Relaxed point defects in TmSm3O6 (Ia-3)

Each is one defect in a periodic cell, named by the atoms that it adds and removes. Nearby atoms may have rearranged, and its site needn't be the most stable one. Unless it was free, the lattice is the bulk crystal's, which may come from another functional.

Tm in place of one O atom (O47Sm24Tm9, charge +3), loosely relaxed in r2SCAN+rVV10:
80
Lattice="0 0 -10.7646 0 10.7646 0 10.7646 0 0" pbc="T T T"
Sm 2.658 5.065 -10.758
Sm 8.102 0.322 -10.75
Sm 10.759 8.079 -10.429
O 1.107 3.778 -9.458
O 6.886 4.022 -9.545
O 1.632 6.703 -9.54
O 6.624 7.15 -9.466
O 4.098 8.946 -9.491
O 9.105 9.44 -9.531
O 3.873 1.349 -9.386
O 9.61 1.649 -9.438
O 9.411 6.585 -9.12
O 1.331 9.564 -9.109
O 6.698 1.284 -8.962
O 4.048 4.062 -8.921
Sm 5.089 10.389 -8.168
Tm 2.327 2.689 -8.146
Tm 8.32 2.722 -8.112
Sm 5.729 5.633 -8.121
Tm 2.617 8.052 -8.063
Tm 8.139 8.066 -8.057
Tm 5.279 2.566 -7.992
Sm 0.293 5.454 -8.045
Sm 10.43 10.71 -8.044
O 1.335 1.176 -6.996
O 9.417 4.197 -7.001
O 4.033 6.625 -7.049
O 6.748 9.472 -7.042
O 6.499 3.672 -6.71
O 1.192 7.05 -6.69
O 9.564 9.09 -6.691
O 9.122 1.352 -6.614
O 1.589 4.034 -6.625
O 7.029 6.681 -6.594
O 3.732 9.432 -6.623
Sm 10.752 2.679 -5.656
Sm 5.38 8.061 -5.679
Sm 2.717 0.317 -5.351
Sm 2.67 5.711 -5.393
Sm 8.076 10.422 -5.387
Sm 8.059 5.044 -5.335
Sm 10.763 8.076 -5.005
Sm 5.405 2.689 -4.778
O 9.09 6.701 -4.168
O 1.691 9.452 -4.168
O 7.094 1.31 -4.117
O 3.694 4.07 -4.138
O 4.131 7.06 -4.066
O 6.622 9.076 -4.06
O 1.22 1.647 -4.035
O 9.558 3.725 -4.031
O 4.053 1.219 -3.673
O 1.321 6.593 -3.715
O 9.448 9.561 -3.711
O 6.727 4.166 -3.648
Tm 2.631 2.713 -2.707
Tm 8.149 2.664 -2.699
Sm 10.412 5.405 -2.677
Sm 5.005 5.451 -2.719
Tm 2.669 8.07 -2.688
Tm 8.098 8.078 -2.692
Sm 0.358 10.747 -2.676
Sm 5.753 10.692 -2.715
O 6.706 6.597 -1.682
O 4.056 9.553 -1.663
O 9.454 1.185 -1.626
O 1.321 4.195 -1.634
O 6.646 1.6 -1.365
O 4.122 3.782 -1.359
O 9.536 7.043 -1.314
O 1.236 9.118 -1.304
O 1.706 1.351 -1.178
O 9.07 4.043 -1.197
O 3.693 6.694 -1.218
O 7.068 9.448 -1.211
Sm 10.753 2.697 -0.396
Sm 5.384 8.063 -0.422
Sm 5.416 2.716 -0.012
Sm 8.061 5.735 -0.026
Sm 2.694 10.414 -0.006

Tm in place of one O atom (O47Sm24Tm9, charge +5), loosely relaxed in r2SCAN+rVV10:
80
Lattice="0 0 -10.7646 0 10.7646 0 10.7646 0 0" pbc="T T T"
Sm 8.12 0.308 -10.751
Sm 10.736 8.067 -10.419
O 1.05 3.817 -9.487
O 6.712 3.946 -9.483
O 1.633 6.719 -9.525
O 6.615 7.196 -9.46
O 4.092 8.897 -9.537
O 9.109 9.443 -9.51
O 9.657 1.633 -9.426
O 3.896 1.341 -9.106
O 9.393 6.571 -9.113
O 1.33 9.557 -9.11
O 6.728 1.257 -8.974
O 3.964 4.095 -8.951
Sm 5.194 10.285 -8.305
Tm 2.277 2.741 -8.232
Tm 5.406 2.724 -8.172
Tm 8.392 2.661 -8.089
Sm 5.67 5.736 -8.132
Tm 2.596 8.071 -8.071
Sm 0.285 5.476 -8.034
Tm 8.166 8.067 -8.035
Sm 10.468 10.695 -8.03
O 1.394 1.203 -6.985
O 9.409 4.194 -6.992
O 4.024 6.709 -7.033
O 6.792 9.49 -7.008
O 1.197 7.072 -6.685
O 9.592 9.083 -6.679
O 3.843 9.595 -6.659
O 9.169 1.352 -6.599
O 6.43 3.6 -6.629
O 1.647 4.038 -6.643
O 7.003 6.667 -6.594
Sm 5.397 8.106 -5.663
Sm 0.024 2.702 -5.644
Sm 2.669 5.748 -5.389
Sm 8.134 10.411 -5.359
Sm 2.624 0.229 -5.296
Sm 8.062 5.049 -5.326
Sm 10.74 8.041 -4.99
Sm 5.48 2.752 -4.724
O 3.706 4.076 -4.18
O 9.066 6.683 -4.156
O 1.653 9.42 -4.154
O 7.109 1.305 -4.137
O 4.123 7.098 -4.067
O 6.65 9.077 -4.053
O 1.192 1.624 -4.014
O 9.552 3.725 -4.029
O 4.063 1.206 -3.814
O 1.313 6.58 -3.7
O 9.462 9.536 -3.677
O 6.72 4.139 -3.595
Tm 8.177 2.641 -2.692
Tm 2.612 2.721 -2.748
Sm 10.398 5.396 -2.666
Sm 4.99 5.48 -2.729
Tm 2.655 8.055 -2.675
Tm 8.097 8.068 -2.674
Sm 5.748 10.676 -2.747
Sm 0.342 10.734 -2.647
O 1.316 4.179 -1.666
O 6.703 6.577 -1.678
O 4.045 9.567 -1.677
O 9.463 1.176 -1.615
O 6.635 1.587 -1.394
O 4.103 3.783 -1.407
O 9.507 7.011 -1.283
O 1.233 9.116 -1.279
O 1.777 1.367 -1.155
O 9.046 4.023 -1.17
O 3.684 6.694 -1.234
O 7.057 9.456 -1.214
Sm 5.386 8.055 -0.464
Sm 10.76 2.693 -0.41
Sm 5.32 2.632 -0.123
Sm 2.63 5.095 -0.019
Sm 8.047 5.718 -0.02
Sm 2.667 10.377 -0.009

Tm in place of one O atom (O47Sm24Tm9, charge -1, atomic moments summing to 1.1 μB), loosely relaxed in r2SCAN+rVV10:
80
Lattice="0 0 -10.7646 0 10.7646 0 10.7646 0 0" pbc="T T T"
Sm 7.994 0.316 -10.698
Sm 5.373 2.622 -10.665
Sm 2.764 5.083 -10.681
Sm 0.002 8.101 -10.461
O 1.588 6.699 -9.552
O 1.106 3.794 -9.451
O 7.022 4.031 -9.488
O 6.708 7.227 -9.483
O 3.993 8.81 -9.536
O 9.121 9.454 -9.534
O 9.585 1.674 -9.422
O 9.419 6.581 -9.166
O 3.768 1.315 -9.141
O 1.321 9.587 -9.131
O 4.009 3.998 -8.862
O 6.707 1.327 -8.835
Sm 5.692 5.61 -8.254
Sm 5.165 10.329 -8.318
Tm 2.315 2.69 -8.096
Tm 8.262 2.756 -8.097
Sm 0.267 5.44 -8.064
Tm 2.604 8.053 -8.08
Tm 8.149 8.05 -8.07
Sm 10.427 10.737 -8.062
Tm 5.213 2.516 -7.804
O 4.026 6.608 -7.072
O 6.757 9.419 -7.075
O 1.315 1.163 -6.953
O 9.406 4.216 -6.976
O 6.524 3.703 -6.674
O 1.174 7.02 -6.707
O 9.566 9.122 -6.708
O 3.703 9.397 -6.67
O 9.127 1.356 -6.593
O 1.498 4.058 -6.592
O 7.022 6.678 -6.64
Sm 5.365 8.058 -5.713
Sm 10.734 2.673 -5.633
Sm 2.783 0.32 -5.382
Sm 8.025 5.063 -5.35
Sm 2.709 5.651 -5.426
Sm 7.985 10.468 -5.42
Sm 0.01 8.098 -5.05
Sm 5.398 2.677 -4.722
O 9.126 6.718 -4.217
O 1.683 9.459 -4.207
O 3.663 4.076 -4.056
O 4.167 6.992 -4.094
O 6.577 9.105 -4.074
O 7.143 1.324 -4.047
O 1.217 1.636 -4.024
O 9.58 3.777 -4.034
O 1.325 6.575 -3.794
O 9.449 9.596 -3.78
O 4.053 1.219 -3.622
O 6.742 4.2 -3.637
Tm 8.09 8.106 -2.757
Tm 2.628 2.699 -2.66
Tm 8.177 2.692 -2.677
Sm 10.453 5.427 -2.684
Tm 2.685 8.042 -2.744
Sm 0.353 10.741 -2.679
Sm 4.992 5.403 -2.629
Sm 5.762 10.762 -2.573
O 6.721 6.649 -1.77
O 4.057 9.447 -1.815
O 9.47 1.196 -1.625
O 1.324 4.194 -1.624
O 9.545 7.067 -1.354
O 6.746 1.792 -1.344
O 4.088 3.661 -1.314
O 3.586 6.688 -1.301
O 1.259 9.105 -1.339
O 7.223 9.445 -1.304
O 9.125 4.088 -1.198
O 1.682 1.325 -1.15
Sm 10.754 2.699 -0.373
Sm 5.393 8.078 -0.422
Sm 8.015 5.745 -0.068
Sm 2.809 10.413 -0.052

Tm in place of one O atom (O47Sm24Tm9, charge -3, atomic moments summing to 2.2 μB), loosely relaxed in r2SCAN+rVV10:
80
Lattice="0 0 -10.7646 0 10.7646 0 10.7646 0 0" pbc="T T T"
Sm 7.962 0.299 -10.681
Sm 5.656 3.066 -10.725
Sm 2.776 5.067 -10.698
Sm 2.649 10.456 -10.664
Sm -0.001 8.045 -10.444
O 9.159 9.451 -9.558
O 1.079 3.852 -9.47
O 1.614 6.668 -9.529
O 6.718 7.301 -9.461
O 3.971 8.818 -9.521
O 9.453 1.709 -9.438
O 7.188 4.161 -9.37
O 3.739 1.172 -9.09
O 9.426 6.579 -9.149
O 1.298 9.449 -9.047
O 6.676 1.366 -8.927
O 3.99 3.957 -8.891
Sm 5.706 5.615 -8.266
Sm 5.201 10.282 -8.303
Tm 2.243 2.602 -8.197
Sm 10.464 0.044 -8.144
Sm 0.262 5.421 -8.058
Tm 2.619 7.999 -8.058
Tm 8.186 8.059 -8.077
Tm 8.228 2.759 -8.047
Tm 5.149 2.463 -7.89
O 4.045 6.564 -7.037
O 6.796 9.411 -7.041
O 1.302 1.147 -6.899
O 9.409 4.205 -6.94
O 6.47 3.674 -6.713
O 1.187 6.991 -6.682
O 9.61 9.151 -6.723
O 9.156 1.362 -6.594
O 1.515 4.029 -6.601
O 7.052 6.679 -6.644
O 3.734 9.35 -6.65
Sm 5.393 8.03 -5.695
Sm 10.741 2.677 -5.613
Sm 2.79 0.31 -5.41
Sm 2.716 5.646 -5.386
Sm 8.021 10.495 -5.438
Sm 8.024 5.066 -5.348
Sm 0.018 8.107 -5.06
Sm 5.412 2.664 -4.778
O 9.134 6.72 -4.231
O 1.683 9.468 -4.207
O 1.224 1.624 -4.052
O 3.697 4.07 -4.077
O 4.165 7.038 -4.073
O 6.603 9.131 -4.101
O 7.155 1.345 -4.028
O 9.546 3.757 -3.997
O 1.328 6.594 -3.77
O 9.458 9.611 -3.803
O 4.063 1.206 -3.671
O 6.722 4.203 -3.712
Tm 8.111 8.134 -2.76
Tm 2.638 2.69 -2.689
Sm 10.455 5.403 -2.663
Tm 2.699 8.087 -2.723
Sm 0.349 10.76 -2.69
Tm 8.092 2.75 -2.577
Sm 5.76 10.728 -2.644
Sm 5.034 5.363 -2.544
O 6.712 6.746 -1.888
O 1.321 4.158 -1.662
O 4.041 9.542 -1.717
O 9.448 1.197 -1.619
O 9.542 7.08 -1.379
O 1.716 1.294 -1.268
O 6.651 1.62 -1.312
O 4.029 3.598 -1.317
O 3.509 6.707 -1.319
O 1.217 9.123 -1.313
O 7.172 9.445 -1.317
O 9.179 4.095 -1.16
Sm 5.357 8.043 -0.405
Sm 0.044 2.621 -0.336
Sm 7.94 5.757 -0.137

Tm in place of one O atom (O47Sm24Tm9, charge +2, atomic moments summing to 0.5 μB), loosely relaxed in r2SCAN+rVV10:
80
Lattice="0 0 -10.7646 0 10.7646 0 10.7646 0 0" pbc="T T T"
Sm 8.046 0.324 -10.73
Sm 2.667 5.066 -10.743
Sm 10.752 8.094 -10.44
O 1.093 3.777 -9.455
O 6.876 4.002 -9.514
O 1.604 6.699 -9.546
O 6.629 7.146 -9.477
O 4.053 8.854 -9.501
O 9.096 9.448 -9.532
O 9.593 1.658 -9.434
O 3.805 1.361 -9.245
O 9.402 6.584 -9.132
O 1.328 9.576 -9.121
O 6.703 1.315 -8.877
O 4.016 4.081 -8.92
Sm 5.1 10.362 -8.25
Tm 2.311 2.694 -8.135
Tm 8.309 2.735 -8.115
Sm 5.718 5.634 -8.129
Tm 2.6 8.054 -8.066
Tm 8.13 8.069 -8.066
Sm 10.429 10.72 -8.057
Tm 5.269 2.593 -7.976
Sm 0.28 5.451 -8.048
O 6.741 9.473 -7.055
O 1.326 1.173 -6.979
O 9.412 4.204 -6.994
O 4.024 6.625 -7.047
O 6.477 3.726 -6.677
O 1.182 7.035 -6.691
O 9.563 9.092 -6.704
O 9.119 1.355 -6.612
O 1.569 4.043 -6.607
O 7.022 6.697 -6.601
O 3.72 9.436 -6.649
Sm 10.745 2.677 -5.652
Sm 5.363 8.078 -5.686
Sm 2.679 5.698 -5.396
Sm 8.06 10.427 -5.399
Sm 2.72 0.307 -5.35
Sm 8.052 5.055 -5.34
Sm 0.006 8.078 -5.018
Sm 5.421 2.706 -4.754
O 9.109 6.705 -4.183
O 1.697 9.438 -4.17
O 7.11 1.32 -4.122
O 3.695 4.068 -4.121
O 4.148 7.03 -4.067
O 6.607 9.093 -4.067
O 1.215 1.638 -4.028
O 9.577 3.751 -4.039
O 4.058 1.221 -3.67
O 1.325 6.58 -3.734
O 9.456 9.567 -3.737
O 6.749 4.189 -3.636
Tm 2.636 2.705 -2.699
Tm 8.175 2.671 -2.701
Sm 5.015 5.438 -2.687
Sm 10.425 5.41 -2.677
Tm 2.681 8.044 -2.691
Tm 8.102 8.081 -2.717
Sm 0.364 10.734 -2.668
Sm 5.767 10.727 -2.669
O 4.057 9.496 -1.751
O 6.716 6.609 -1.688
O 9.465 1.177 -1.624
O 1.324 4.188 -1.628
O 6.709 1.697 -1.393
O 4.117 3.748 -1.344
O 9.535 7.041 -1.321
O 1.255 9.102 -1.309
O 7.15 9.446 -1.273
O 1.723 1.337 -1.17
O 9.099 4.048 -1.193
O 3.708 6.686 -1.204
Sm 10.757 2.674 -0.391
Sm 5.418 8.116 -0.432
Sm 5.368 2.615 -0.001
Sm 8.051 5.721 -0.034
Sm 2.75 10.399 -0.03

Tm in place of one O atom (O47Sm24Tm9, charge +4, atomic moments summing to 0.5 μB), loosely relaxed in r2SCAN+rVV10:
80
Lattice="0 0 -10.7646 0 10.7646 0 10.7646 0 0" pbc="T T T"
Sm 8.108 0.315 -10.749
Sm 10.75 8.067 -10.427
O 1.076 3.791 -9.467
O 6.763 3.968 -9.489
O 1.638 6.711 -9.531
O 6.622 7.165 -9.464
O 4.115 8.941 -9.502
O 9.115 9.442 -9.522
O 9.634 1.637 -9.43
O 3.88 1.355 -9.322
O 9.401 6.575 -9.117
O 1.339 9.561 -9.114
O 6.715 1.272 -8.953
O 3.998 4.083 -8.93
Tm 2.311 2.72 -8.194
Sm 5.116 10.368 -8.213
Tm 5.353 2.662 -8.079
Tm 8.367 2.69 -8.094
Sm 5.705 5.688 -8.118
Tm 2.609 8.065 -8.064
Tm 8.153 8.07 -8.051
Sm 0.292 5.468 -8.038
Sm 10.459 10.7 -8.037
O 1.38 1.187 -6.994
O 9.422 4.196 -6.994
O 4.028 6.665 -7.039
O 6.763 9.486 -7.033
O 6.484 3.659 -6.665
O 1.197 7.066 -6.686
O 9.578 9.087 -6.687
O 9.152 1.35 -6.607
O 1.621 4.039 -6.634
O 7.023 6.683 -6.593
O 3.777 9.504 -6.632
Sm 0.012 2.69 -5.652
Sm 5.39 8.078 -5.67
Sm 2.67 5.732 -5.388
Sm 8.109 10.414 -5.374
Sm 2.677 0.279 -5.309
Sm 8.06 5.045 -5.331
Sm 10.751 8.06 -4.994
Sm 5.435 2.715 -4.778
O 3.7 4.07 -4.164
O 9.08 6.693 -4.159
O 1.675 9.443 -4.163
O 7.094 1.306 -4.138
O 4.128 7.079 -4.065
O 6.638 9.075 -4.059
O 1.206 1.634 -4.024
O 9.557 3.723 -4.031
O 4.059 1.215 -3.727
O 1.315 6.587 -3.707
O 9.452 9.548 -3.695
O 6.716 4.144 -3.633
Tm 8.158 2.65 -2.702
Tm 2.621 2.718 -2.727
Sm 10.403 5.4 -2.668
Sm 4.999 5.462 -2.727
Tm 2.661 8.061 -2.68
Tm 8.099 8.069 -2.68
Sm 0.345 10.739 -2.66
Sm 5.754 10.682 -2.73
O 6.704 6.583 -1.677
O 4.052 9.556 -1.672
O 9.454 1.179 -1.62
O 1.314 4.186 -1.648
O 6.641 1.59 -1.381
O 4.108 3.784 -1.386
O 9.514 7.019 -1.291
O 1.232 9.116 -1.293
O 1.731 1.356 -1.175
O 9.049 4.027 -1.184
O 3.689 6.694 -1.225
O 7.063 9.448 -1.21
Sm 10.753 2.694 -0.404
Sm 5.386 8.058 -0.44
Sm 5.352 2.659 -0.071
Sm 2.64 5.079 -0.006
Sm 8.047 5.714 -0.017
Sm 2.686 10.401 -0.015

Tm in place of one O atom (O47Sm24Tm9, charge -2, atomic moments summing to 1.6 μB), loosely relaxed in r2SCAN+rVV10:
80
Lattice="0 0 -10.7646 0 10.7646 0 10.7646 0 0" pbc="T T T"
Sm 7.977 0.319 -10.68
Sm 5.502 2.889 -10.667
Sm 2.761 5.067 -10.701
Sm 2.655 10.459 -10.694
Sm 10.76 8.055 -10.447
O 9.14 9.459 -9.56
O 1.083 3.855 -9.475
O 1.613 6.673 -9.54
O 6.7 7.277 -9.472
O 3.978 8.84 -9.529
O 9.46 1.711 -9.436
O 7.113 4.086 -9.386
O 3.846 1.3 -9.222
O 9.41 6.57 -9.159
O 1.303 9.462 -9.067
O 6.676 1.358 -8.865
O 3.995 3.987 -8.864
Sm 5.715 5.614 -8.261
Sm 5.183 10.319 -8.301
Tm 2.262 2.606 -8.218
Sm 10.47 0.039 -8.144
Sm 0.265 5.427 -8.058
Tm 2.618 8.012 -8.066
Tm 8.177 8.061 -8.077
Tm 8.241 2.762 -8.049
Tm 5.179 2.503 -7.808
O 4.049 6.577 -7.052
O 6.779 9.413 -7.064
O 1.327 1.146 -6.922
O 9.404 4.222 -6.937
O 6.488 3.7 -6.656
O 1.191 6.998 -6.69
O 9.603 9.137 -6.732
O 3.73 9.365 -6.662
O 9.163 1.358 -6.595
O 1.53 4.03 -6.626
O 7.05 6.673 -6.64
Sm 5.386 8.039 -5.704
Sm 10.759 2.678 -5.639
Sm 8.024 10.478 -5.451
Sm 2.789 0.309 -5.404
Sm 2.713 5.648 -5.406
Sm 8.023 5.061 -5.322
Sm 0.013 8.096 -5.062
Sm 5.419 2.675 -4.719
O 9.126 6.717 -4.212
O 1.685 9.452 -4.21
O 1.217 1.618 -4.064
O 3.69 4.082 -4.077
O 4.167 7.025 -4.072
O 6.595 9.128 -4.095
O 7.168 1.322 -4.04
O 9.574 3.752 -4.011
O 1.324 6.581 -3.769
O 9.455 9.601 -3.805
O 4.059 1.215 -3.654
O 6.744 4.186 -3.603
Tm 8.105 8.13 -2.752
Tm 2.612 2.697 -2.705
Sm 10.444 5.408 -2.656
Tm 2.694 8.079 -2.728
Sm 0.359 10.741 -2.702
Tm 8.177 2.682 -2.636
Sm 5.003 5.388 -2.563
Sm 5.766 10.738 -2.641
O 6.712 6.731 -1.853
O 4.044 9.534 -1.742
O 9.46 1.166 -1.612
O 1.31 4.168 -1.639
O 9.53 7.068 -1.36
O 1.709 1.298 -1.281
O 6.675 1.729 -1.325
O 4.031 3.585 -1.336
O 3.54 6.711 -1.299
O 1.227 9.115 -1.316
O 7.171 9.465 -1.311
O 9.104 4.069 -1.167
Sm 5.364 8.069 -0.418
Sm 0.045 2.614 -0.331
Sm 7.952 5.749 -0.1

One O vacancy (O95Sm48Tm16, charge +2), relaxed in r2SCAN+rVV10:
159
Lattice="-10.7646 -10.7646 0 -10.7646 0 -10.7646 0 -10.7646 -10.7646" pbc="T T T"
O -12.409 -12.079 -20.297
O -14.935 -14.479 -20.204
O -17.529 -17.363 -19.863
Tm -19.025 -18.728 -18.99
Sm -15.818 -16.132 -18.853
Tm -13.452 -13.454 -18.839
Sm -11.093 -10.767 -18.83
O -17.475 -14.923 -17.821
O -14.811 -11.98 -17.813
O -9.315 -9.536 -17.796
O -15.037 -17.904 -17.493
O -11.968 -12.428 -17.474
O -19.838 -17.467 -17.393
O -14.489 -14.849 -17.375
O -12.378 -9.434 -17.352
Sm -16.144 -13.446 -16.505
Sm -10.753 -8.06 -16.48
Sm -13.454 -16.504 -16.165
Sm -18.83 -15.777 -16.149
Sm -13.451 -11.108 -16.148
Sm -8.173 -10.541 -16.068
Sm -10.8 -13.491 -15.8
Sm -16.041 -18.772 -15.676
O -12.456 -14.848 -14.952
O -14.448 -20.203 -14.917
O -17.803 -17.485 -14.95
O -9.129 -12.124 -14.929
O -14.468 -9.433 -14.928
O -11.995 -17.815 -14.826
O -17.359 -14.478 -14.823
O -14.931 -12.428 -14.827
O -9.562 -9.138 -14.808
O -11.963 -7.054 -14.813
O -6.685 -9.578 -14.663
O -14.832 -17.386 -14.471
O -20.191 -14.93 -14.471
O -9.441 -14.938 -14.481
O -12.094 -12 -14.487
Sm -11.123 -16.15 -13.464
Tm -13.462 -13.461 -13.467
Tm -18.833 -13.447 -13.452
Sm -15.79 -10.759 -13.459
Sm -5.017 -10.781 -13.458
Tm -8.085 -8.082 -13.462
Tm -13.423 -18.859 -13.431
Sm -16.528 -16.136 -13.445
Tm -8.073 -13.477 -13.436
Sm -10.449 -10.78 -13.425
Tm -13.458 -8.066 -13.446
Sm -11.109 -5.38 -13.447
O -14.82 -14.959 -12.453
O -6.711 -11.964 -12.457
O -9.423 -6.621 -12.455
O -12.079 -20.32 -12.424
O -9.442 -17.354 -12.437
O -17.465 -11.972 -12.411
O -12.094 -9.552 -12.427
O -11.979 -14.481 -12.102
O -20.29 -12.417 -12.062
O -9.547 -12.433 -12.093
O -14.944 -9.095 -12.072
O -4.166 -9.103 -12.094
O -6.599 -7.077 -12.107
O -11.967 -3.713 -12.075
O -12.439 -17.473 -11.986
O -17.817 -14.837 -11.986
O -7.04 -14.807 -11.978
O -14.472 -12.099 -11.986
O -3.709 -12.077 -11.98
O -9.087 -9.444 -11.994
O -12.42 -6.709 -11.968
Sm -16.126 -13.487 -11.161
Sm -10.786 -18.836 -11.148
Sm -5.368 -13.441 -11.116
Sm -10.757 -8.076 -11.117
Sm -8.086 -16.454 -10.806
Sm -13.452 -15.792 -10.766
Sm -18.841 -11.113 -10.76
Sm -8.063 -11.109 -10.762
Sm -13.446 -10.417 -10.775
Sm -8.072 -5.752 -10.764
Sm -13.452 -5.036 -10.76
Sm -2.685 -10.414 -10.747
Sm -10.766 -13.443 -10.422
Sm -16.157 -8.082 -10.384
Sm -5.37 -8.071 -10.406
Sm -10.759 -2.695 -10.401
O -9.615 -17.766 -9.471
O -9.104 -14.807 -9.549
O -17.344 -12.495 -9.471
O -12.431 -12.089 -9.545
O -7.04 -9.431 -9.548
O -14.51 -6.72 -9.549
O -3.699 -6.7 -9.542
O -9.083 -4.061 -9.538
O -14.925 -14.466 -9.44
O -6.588 -12.421 -9.442
O -11.984 -9.096 -9.44
O -1.178 -9.097 -9.431
O -9.55 -7.047 -9.44
O -17.793 -9.46 -9.333
O -12.09 -14.927 -9.105
O -9.435 -11.969 -9.107
O -14.824 -9.576 -9.096
O -4.037 -9.54 -9.089
O -6.7 -6.587 -9.099
O -12.088 -4.167 -9.093
O -9.411 -1.214 -9.084
Sm -16.408 -10.973 -8.215
Sm -10.436 -16.081 -8.056
Tm -13.426 -13.471 -8.066
Tm -8.068 -13.434 -8.077
Sm -11.107 -10.763 -8.073
Sm -5.727 -10.754 -8.069
Tm -13.449 -8.095 -8.087
Tm -8.066 -8.071 -8.068
Tm -2.672 -8.063 -8.067
Sm -10.414 -5.391 -8.073
Sm -5.021 -5.378 -8.069
Tm -8.088 -2.72 -8.073
O -12.123 -6.598 -7.055
O -14.782 -12.002 -7.038
O -9.436 -9.543 -7.043
O -1.304 -6.588 -7.034
O -6.7 -4.134 -7.035
O -9.542 -14.466 -6.698
O -11.957 -12.434 -6.701
O -6.591 -9.089 -6.704
O -4.151 -7.046 -6.706
O -9.542 -3.707 -6.708
O -7.043 -12.081 -6.595
O -12.434 -9.438 -6.599
O -9.105 -6.701 -6.592
O -3.708 -4.056 -6.583
O -6.973 -1.215 -6.627
Sm -10.76 -8.077 -5.73
Sm -5.353 -2.699 -5.712
Sm -13.417 -11.126 -5.371
Sm -8.065 -10.404 -5.38
Sm -2.682 -5.734 -5.369
Sm -8.065 -5.032 -5.374
Sm -10.749 -13.448 -5.011
Sm -5.372 -8.069 -5.029
O -9.083 -12.082 -4.15
O -7.037 -6.701 -4.16
O -1.654 -4.054 -4.157
O -4.143 -1.663 -4.05
O -9.549 -9.088 -4.041
O -6.593 -3.705 -4.049
O -12.066 -11.972 -3.696
O -6.702 -9.542 -3.71
O -4.046 -6.593 -3.706
Sm -10.388 -10.765 -2.682
Tm -8.059 -8.064 -2.694
Sm -5.717 -5.383 -2.686
Tm -2.672 -2.693 -2.678
O -4.046 -4.16 -1.659
O -6.595 -7.041 -1.304
O -9.064 -9.423 -1.174
